Relaxed structures: F-43m BeTe(110) on Pnma LaInO3(110)

5 cells of BeTe(110) on 2 of LaInO3(110), with [001] along [001]; the film is strained by +1.7% and +1.4% in the plane and −0.5% along its normal. The learned potential PET-MAD placed the film on the substrate, for up to three pairs of terminations. DFT then relaxed up to 6 Å on each side of the interface, with the rest of the substrate held and the rest of the film rigid, and the same atoms of each slab alone.

The interface (50 Be, 32 In, 32 La, 96 O and 50 Te atoms), relaxed in r2SCAN+rVV10:
260
Lattice="5.7234 0 0 0 20.2948 0 0 0 51.84" pbc="T T F"
O 0.668 5.764 6.625
O 0.668 15.911 6.625
La 2.809 5.466 7.048
La 2.809 15.613 7.048
O 3.663 7.589 7.12
O 3.663 17.737 7.12
O 4.089 3.306 7.232
O 4.089 13.454 7.232
In 5.558 7.076 7.903
In 5.558 17.224 7.903
In 2.741 2.126 8.11
In 2.741 12.273 8.11
O 1.356 0.714 8.427
O 1.356 10.861 8.427
O 1.981 3.936 8.924
La 2.848 8.905 8.885
O 1.981 14.084 8.924
La 2.848 19.052 8.885
La 5.44 3.558 9.239
O 4.513 5.686 9.189
O 1.663 6.863 9.203
La 5.44 13.705 9.239
O 4.513 15.834 9.189
O 1.663 17.01 9.203
O 5.189 8.66 9.306
O 5.189 18.807 9.306
O 4.035 1.358 9.614
O 4.035 11.505 9.614
In 0.092 0.33 10.241
In 0.092 10.477 10.241
In 2.763 5.366 10.366
In 2.763 15.514 10.366
O 1.777 9.391 11.006
O 1.777 19.539 11.006
O 0.679 2.157 11.209
O 0.679 12.305 11.209
La 0.077 7.258 11.254
La 0.077 17.405 11.254
O 3.948 3.884 11.454
O 3.948 14.031 11.454
O 1.099 5.121 11.649
O 1.099 15.268 11.649
O 3.492 6.892 11.725
O 3.492 17.04 11.725
La 2.974 1.727 11.792
La 2.974 11.875 11.792
O 4.627 9.796 12.017
O 4.627 19.943 12.017
In 0 3.621 12.71
In 2.862 8.694 12.71
In 0 13.768 12.71
In 2.862 18.842 12.71
O 1.121 7.602 13.375
O 1.121 17.749 13.375
O 2.208 0.373 13.695
La 2.772 5.474 13.656
O 2.208 10.52 13.695
La 2.772 15.622 13.656
O 4.603 2.17 13.872
O 4.603 12.317 13.872
O 1.741 3.333 13.956
O 1.741 13.48 13.956
O 5.069 5.13 14.133
O 5.069 15.277 14.133
La 5.634 0.028 14.172
La 5.634 10.175 14.172
O 3.982 8.048 14.453
O 3.982 18.195 14.453
In 2.862 1.882 15.118
In 0 6.955 15.118
In 2.862 12.029 15.118
In 0 17.103 15.118
O 1.741 5.863 15.783
O 1.741 16.01 15.783
La 0.089 3.735 16.064
O 0.654 8.781 16.103
La 0.089 13.883 16.064
O 0.654 18.929 16.103
O 3.982 0.431 16.28
O 3.982 10.578 16.28
O 1.121 1.594 16.364
O 1.121 11.741 16.364
O 3.516 3.391 16.541
O 3.516 13.538 16.541
La 2.951 8.437 16.58
La 2.951 18.584 16.58
O 4.603 6.309 16.861
O 4.603 16.457 16.861
In 0 0.143 17.526
In 2.862 5.217 17.526
In 0 10.29 17.526
In 2.862 15.364 17.526
O 1.121 4.124 18.192
O 1.121 14.271 18.192
La 2.772 1.997 18.472
O 2.208 7.042 18.511
La 2.772 12.144 18.472
O 2.208 17.19 18.511
O 4.603 8.839 18.688
O 4.603 18.987 18.688
O 1.741 10.002 18.773
O 1.741 20.15 18.773
O 5.069 1.652 18.949
O 5.069 11.799 18.949
La 5.634 6.698 18.988
La 5.634 16.845 18.988
O 3.982 4.57 19.269
O 3.982 14.718 19.269
In 0 3.478 19.934
In 2.862 8.551 19.934
In 0 13.625 19.934
In 2.862 18.699 19.934
O 1.722 12.489 20.573
O 1.776 2.421 20.659
O 0.633 5.302 20.892
La 0.099 10.424 20.859
O 0.614 15.46 20.922
La 0.102 0.3 21.007
O 3.969 7.039 21.059
O 4.007 17.288 21.135
O 1.097 8.279 21.171
O 1.104 18.475 21.193
La 2.901 4.929 21.344
La 2.938 15.154 21.343
O 3.519 10.012 21.39
O 3.513 20.181 21.36
O 4.594 12.987 21.585
O 4.673 2.919 21.71
In 5.679 6.809 22.28
In 2.909 11.856 22.298
In 0.018 17.007 22.333
In 2.966 1.742 22.381
O 1.103 10.894 23.034
O 2.303 13.695 23.126
O 1.3 0.668 23.196
O 2.331 3.582 23.368
O 1.735 6.469 23.402
La 2.681 8.696 23.418
O 1.813 16.675 23.418
La 2.841 18.866 23.418
O 4.638 15.514 23.606
O 4.815 5.32 23.741
O 4.984 8.252 23.738
La 5.703 13.304 23.692
O 4.408 1.055 23.752
La 0.048 3.1 23.842
O 4.101 11.409 24.035
O 5.165 18.423 23.965
In 5.547 10.143 24.644
In 2.822 15.041 24.645
In 2.959 5.204 24.678
In 0.047 20.249 24.944
O 1.363 9.073 25.342
O 0.949 14.458 25.404
La 0.373 6.966 25.534
La 0.292 16.624 25.544
O 2.873 7.126 25.644
O 1.869 19.449 25.655
O 1.401 4.577 25.951
O 2.58 16.569 26.021
Te 4.44 1.578 26.927
Be 2.608 19.79 26.933
Be 3.117 7.51 27.078
Te 4.14 13.828 27.23
Be 2.053 4.294 27.253
Te 4.202 9.781 27.297
Be 2.979 16.211 27.423
Te 4.213 5.397 27.642
Be 3.024 11.816 27.72
Te 4.32 18.181 27.687
Be 5.592 1.577 29.144
Te 1.357 7.684 29.138
Be 5.671 13.909 29.216
Te 1.45 20.025 29.246
Be 5.677 9.715 29.253
Te 1.289 11.806 29.295
Te 1.343 15.942 29.281
Te 1.296 3.586 29.379
Be 5.705 5.621 29.489
Be 0.055 18.066 29.504
Te 4.251 1.656 31.233
Be 2.783 7.747 31.216
Te 4.22 9.764 31.239
Te 4.229 13.852 31.227
Be 2.84 3.648 31.281
Te 4.187 5.725 31.343
Be 2.817 11.818 31.263
Be 2.815 15.888 31.259
Be 2.823 19.976 31.261
Te 4.216 17.929 31.351
Be 5.673 1.665 33.244
Te 1.367 3.697 33.243
Be 5.673 5.724 33.244
Te 1.367 7.756 33.243
Be 5.673 9.783 33.244
Te 1.367 11.815 33.243
Be 5.673 13.842 33.244
Te 1.367 15.874 33.243
Be 5.673 17.901 33.244
Te 1.367 19.933 33.243
Te 4.229 1.667 35.228
Be 2.811 3.695 35.229
Te 4.229 5.726 35.228
Be 2.811 7.754 35.229
Te 4.229 9.785 35.228
Be 2.811 11.813 35.229
Te 4.229 13.844 35.228
Be 2.811 15.872 35.229
Te 4.229 17.903 35.228
Be 2.811 19.931 35.229
Be 5.673 1.665 37.215
Te 1.367 3.697 37.214
Be 5.673 5.724 37.215
Te 1.367 7.756 37.214
Be 5.673 9.783 37.215
Te 1.367 11.815 37.214
Be 5.673 13.842 37.215
Te 1.367 15.874 37.214
Be 5.673 17.901 37.215
Te 1.367 19.933 37.214
Te 4.229 1.667 39.199
Be 2.811 3.695 39.2
Te 4.229 5.726 39.199
Be 2.811 7.754 39.2
Te 4.229 9.785 39.199
Be 2.811 11.813 39.2
Te 4.229 13.844 39.199
Be 2.811 15.872 39.2
Te 4.229 17.903 39.199
Be 2.811 19.931 39.2
Be 5.685 1.668 41.161
Te 1.376 3.698 41.179
Be 5.685 5.727 41.161
Te 1.376 7.757 41.179
Be 5.685 9.786 41.161
Te 1.376 11.816 41.179
Be 5.685 13.845 41.161
Te 1.376 15.875 41.179
Be 5.685 17.904 41.161
Te 1.376 19.934 41.179
Te 4.221 1.669 43.143
Te 4.221 5.728 43.143
Te 4.221 9.787 43.143
Te 4.221 13.846 43.143
Te 4.221 17.905 43.143
Be 2.802 3.699 43.208
Be 2.802 7.758 43.208
Be 2.802 11.817 43.208
Be 2.802 15.876 43.208
Be 2.802 19.935 43.208
Be 0.358 1.667 44.639
Be 0.358 5.726 44.639
Be 0.358 9.785 44.639
Be 0.358 13.844 44.639
Be 0.358 17.903 44.639
Te 1.461 3.696 45.255
Te 1.461 7.755 45.255
Te 1.461 11.814 45.255
Te 1.461 15.873 45.255
Te 1.461 19.932 45.255

The strained slab of F-43m BeTe(110) alone (50 Be and 50 Te atoms), relaxed in r2SCAN+rVV10:
100
Lattice="5.7234 0 0 0 20.2948 0 0 0 32" pbc="T T F"
Te 4.325 1.683 6.965
Te 4.325 5.742 6.965
Te 4.325 9.801 6.965
Te 4.325 13.861 6.965
Te 4.325 17.919 6.965
Be 3.222 3.712 7.588
Be 3.222 7.771 7.588
Be 3.223 11.83 7.589
Be 3.222 15.889 7.588
Be 3.222 19.948 7.588
Be 5.666 1.687 9.012
Be 5.666 5.746 9.012
Be 5.666 9.805 9.013
Be 5.666 13.864 9.013
Be 5.666 17.923 9.012
Te 1.363 3.715 9.078
Te 1.362 7.774 9.078
Te 1.362 11.833 9.078
Te 1.363 15.892 9.078
Te 1.363 19.951 9.078
Te 4.24 1.682 11.042
Te 4.24 5.741 11.042
Te 4.24 9.8 11.042
Te 4.24 13.859 11.042
Te 4.24 17.918 11.042
Be 2.821 3.712 11.06
Be 2.821 7.771 11.06
Be 2.821 11.83 11.06
Be 2.821 15.889 11.06
Be 2.821 19.948 11.06
Be 5.673 1.677 13.024
Te 1.368 3.709 13.023
Be 5.673 5.736 13.024
Te 1.368 7.768 13.023
Be 5.673 9.795 13.024
Te 1.368 11.827 13.023
Be 5.673 13.854 13.024
Te 1.368 15.886 13.023
Be 5.673 17.913 13.024
Te 1.368 19.945 13.023
Te 4.229 1.679 15.009
Be 2.812 3.707 15.01
Te 4.229 5.738 15.009
Be 2.812 7.766 15.01
Te 4.229 9.797 15.009
Be 2.812 11.825 15.01
Te 4.229 13.856 15.009
Be 2.812 15.884 15.01
Te 4.229 17.915 15.009
Be 2.812 19.942 15.01
Be 5.673 1.677 16.995
Te 1.368 3.709 16.994
Be 5.673 5.736 16.995
Te 1.368 7.768 16.994
Be 5.673 9.795 16.995
Te 1.368 11.827 16.994
Be 5.673 13.854 16.995
Te 1.368 15.886 16.994
Be 5.673 17.913 16.995
Te 1.368 19.945 16.994
Te 4.229 1.679 18.98
Be 2.812 3.707 18.981
Te 4.229 5.738 18.98
Be 2.812 7.766 18.981
Te 4.229 9.797 18.98
Be 2.812 11.825 18.981
Te 4.229 13.856 18.98
Be 2.812 15.884 18.981
Te 4.229 17.915 18.98
Be 2.812 19.942 18.981
Be 5.686 1.68 20.941
Be 5.686 5.739 20.941
Be 5.686 9.798 20.941
Be 5.686 13.857 20.941
Be 5.686 17.916 20.941
Te 1.377 3.709 20.96
Te 1.377 7.768 20.96
Te 1.377 11.828 20.96
Te 1.377 15.886 20.96
Te 1.377 19.945 20.96
Te 4.222 1.681 22.924
Te 4.222 5.74 22.924
Te 4.222 9.799 22.924
Te 4.222 13.858 22.924
Te 4.222 17.917 22.924
Be 2.803 3.711 22.988
Be 2.803 7.77 22.988
Be 2.803 11.829 22.988
Be 2.803 15.888 22.988
Be 2.803 19.947 22.988
Be 0.358 1.679 24.42
Be 0.358 5.738 24.42
Be 0.358 9.797 24.42
Be 0.358 13.856 24.42
Be 0.358 17.915 24.42
Te 1.462 3.708 25.035
Te 1.462 7.767 25.035
Te 1.462 11.826 25.035
Te 1.462 15.885 25.035
Te 1.462 19.944 25.035

The interface (50 Be, 32 In, 32 La, 96 O and 50 Te atoms), relaxed in r2SCAN+rVV10:
260
Lattice="5.7234 0 0 0 20.2948 0 0 0 51.84" pbc="T T F"
La 5.609 0.498 6.58
La 5.609 10.646 6.58
O 0.737 8.513 6.751
O 0.737 18.661 6.751
O 3.375 0.249 6.854
O 3.375 10.396 6.854
O 4.89 2.654 7.186
O 4.89 12.801 7.186
In 2.994 2.065 7.912
In 2.994 12.213 7.912
In 0.007 7.11 7.955
In 0.007 17.257 7.955
O 1.124 0.946 8.492
O 1.124 11.093 8.492
La 2.651 9.033 8.716
La 2.651 19.18 8.716
O 2.217 3.757 8.798
O 2.217 13.905 8.798
O 4.752 5.682 9
O 4.752 15.829 9
La 5.673 3.448 9.239
O 1.713 6.885 9.168
O 4.955 8.644 9.244
La 5.673 13.595 9.239
O 1.713 17.032 9.168
O 4.955 18.791 9.244
O 3.942 1.289 9.647
O 3.942 11.437 9.647
In 2.879 5.358 10.088
In 2.879 15.506 10.088
In 5.693 0.265 10.285
In 5.693 10.412 10.285
O 1.721 9.359 10.886
O 1.721 19.507 10.886
O 0.633 2.089 11.216
La 0.08 7.17 11.193
O 0.633 12.237 11.216
La 0.08 17.317 11.193
O 4.004 3.936 11.325
O 4.004 14.083 11.325
O 1.165 5.04 11.448
O 1.165 15.188 11.448
O 3.497 6.851 11.616
O 3.497 16.999 11.616
La 2.934 1.807 11.707
La 2.934 11.955 11.707
O 4.604 9.766 11.997
O 4.604 19.913 11.997
In 0 3.621 12.606
In 2.862 8.694 12.606
In 0 13.768 12.606
In 2.862 18.842 12.606
O 1.121 7.602 13.271
O 1.121 17.749 13.271
O 2.208 0.373 13.591
La 2.772 5.474 13.552
O 2.208 10.52 13.591
La 2.772 15.622 13.552
O 4.603 2.17 13.768
O 4.603 12.317 13.768
O 1.741 3.333 13.852
O 1.741 13.48 13.852
O 5.069 5.13 14.029
O 5.069 15.277 14.029
La 5.634 0.028 14.068
La 5.634 10.175 14.068
O 3.982 8.048 14.349
O 3.982 18.195 14.349
In 2.862 1.882 15.014
In 0 6.955 15.014
In 2.862 12.029 15.014
In 0 17.103 15.014
O 1.741 5.863 15.679
O 1.741 16.01 15.679
La 0.089 3.735 15.96
O 0.654 8.781 15.999
La 0.089 13.883 15.96
O 0.654 18.929 15.999
O 3.982 0.431 16.176
O 3.982 10.578 16.176
O 1.121 1.594 16.26
O 1.121 11.741 16.26
O 3.516 3.391 16.437
O 3.516 13.538 16.437
La 2.951 8.437 16.476
La 2.951 18.584 16.476
O 4.603 6.309 16.757
O 4.603 16.457 16.757
In 0 0.143 17.422
In 2.862 5.217 17.422
In 0 10.29 17.422
In 2.862 15.364 17.422
O 1.121 4.124 18.087
O 1.121 14.271 18.087
La 2.772 1.997 18.368
O 2.208 7.042 18.407
La 2.772 12.144 18.368
O 2.208 17.19 18.407
O 4.603 8.839 18.584
O 4.603 18.987 18.584
O 1.741 10.002 18.669
O 1.741 20.15 18.669
O 5.069 1.652 18.845
O 5.069 11.799 18.845
La 5.634 6.698 18.884
La 5.634 16.845 18.884
O 3.982 4.57 19.165
O 3.982 14.718 19.165
In 0 3.478 19.83
In 2.862 8.551 19.83
In 0 13.625 19.83
In 2.862 18.699 19.83
O 1.702 12.517 20.435
O 1.679 2.316 20.504
La 0.067 0.247 20.805
La 0.059 10.371 20.78
O 0.613 15.519 20.805
O 0.619 5.232 20.914
O 4.065 7.146 20.935
O 4.037 17.314 20.979
O 1.143 8.229 21.069
O 3.467 10.111 21.202
La 2.929 15.195 21.193
O 1.184 18.447 21.215
La 2.966 5.058 21.276
O 3.469 20.213 21.296
O 4.602 2.722 21.474
O 4.561 12.966 21.54
In 2.864 1.754 22.189
In 2.811 11.941 22.168
In 0.042 6.842 22.337
In 5.713 16.982 22.373
O 1.12 10.903 22.896
O 1.993 13.82 22.993
O 1.087 0.793 23.056
O 2.365 3.518 23.226
O 4.532 5.361 23.194
La 2.827 8.691 23.162
O 4.528 15.458 23.242
O 1.923 6.465 23.344
La 2.727 18.933 23.273
La 5.704 3.367 23.415
O 5.085 8.432 23.52
O 1.831 16.768 23.58
O 5.002 18.646 23.556
La 5.514 13.294 23.675
O 4.095 11.134 23.884
O 3.961 1.129 24.04
In 2.811 15.201 24.435
In 2.917 5.179 24.637
In 0.119 10.022 24.594
In 5.615 20.278 24.665
O 1.987 9.371 25.253
O 3.494 13.548 25.294
O 4.331 3.78 25.457
O 1.295 4.024 25.567
O 0.667 12.046 25.653
O 1.761 20.011 25.688
La 2.714 2.082 25.817
La 2.935 11.447 25.85
Be 5.645 4.145 26.245
Te 4.978 6.304 27.124
Be 0.36 12.247 27.119
Be 1.232 19.815 27.131
Te 5.258 18.081 27.244
Te 5.489 1.64 27.422
Te 5.22 14.401 27.466
Te 5.223 9.997 27.605
Be 0.774 8.013 27.677
Be 0.765 16.238 27.982
Te 2.512 3.903 29.171
Te 2.376 12.133 29.249
Be 3.874 5.921 29.288
Be 3.994 18.209 29.345
Te 2.536 20.138 29.268
Be 3.914 1.906 29.363
Te 2.404 7.96 29.395
Be 3.837 14.124 29.418
Be 3.686 10.051 29.48
Te 2.551 16.206 29.459
Be 1.109 3.926 31.211
Te 5.376 1.91 31.305
Te 5.33 5.94 31.277
Te 5.295 10.046 31.332
Be 0.996 12.08 31.304
Te 5.328 14.105 31.344
Te 5.369 18.18 31.337
Be 1.063 20.191 31.275
Be 0.953 7.979 31.355
Be 1.008 16.15 31.364
Be 3.888 1.917 33.289
Te 2.47 3.948 33.288
Be 3.888 5.976 33.289
Te 2.47 8.007 33.288
Be 3.888 10.035 33.289
Te 2.47 12.066 33.288
Be 3.888 14.094 33.289
Te 2.47 16.125 33.288
Be 3.888 18.153 33.289
Te 2.47 20.184 33.288
Te 5.332 1.919 35.273
Be 1.026 3.946 35.274
Te 5.332 5.978 35.273
Be 1.026 8.005 35.274
Te 5.332 10.037 35.273
Be 1.026 12.064 35.274
Te 5.332 14.096 35.273
Be 1.026 16.123 35.274
Te 5.332 18.154 35.273
Be 1.026 20.182 35.274
Be 3.888 1.917 37.26
Te 2.47 3.948 37.258
Be 3.888 5.976 37.26
Te 2.47 8.007 37.258
Be 3.888 10.035 37.26
Te 2.47 12.066 37.258
Be 3.888 14.094 37.26
Te 2.47 16.125 37.258
Be 3.888 18.153 37.26
Te 2.47 20.184 37.258
Te 5.332 1.919 39.244
Be 1.026 3.946 39.245
Te 5.332 5.978 39.244
Be 1.026 8.005 39.245
Te 5.332 10.037 39.244
Be 1.026 12.064 39.245
Te 5.332 14.096 39.244
Be 1.026 16.123 39.245
Te 5.332 18.154 39.244
Be 1.026 20.182 39.245
Be 3.876 1.919 41.206
Te 2.461 3.949 41.224
Be 3.876 5.979 41.206
Te 2.461 8.008 41.224
Be 3.876 10.037 41.206
Te 2.461 12.067 41.224
Be 3.876 14.096 41.206
Te 2.461 16.126 41.224
Be 3.876 18.155 41.206
Te 2.461 20.185 41.224
Te 5.34 1.921 43.188
Te 5.34 5.979 43.188
Te 5.34 10.038 43.188
Te 5.34 14.097 43.188
Te 5.34 18.156 43.188
Be 1.035 3.95 43.252
Be 1.035 8.009 43.252
Be 1.035 12.069 43.252
Be 1.035 16.127 43.252
Be 1.035 20.186 43.252
Be 3.48 1.918 44.684
Be 3.48 5.977 44.684
Be 3.48 10.036 44.684
Be 3.48 14.095 44.684
Be 3.48 18.154 44.684
Te 2.377 3.947 45.3
Te 2.377 8.006 45.3
Te 2.377 12.065 45.3
Te 2.377 16.124 45.3
Te 2.377 20.183 45.3
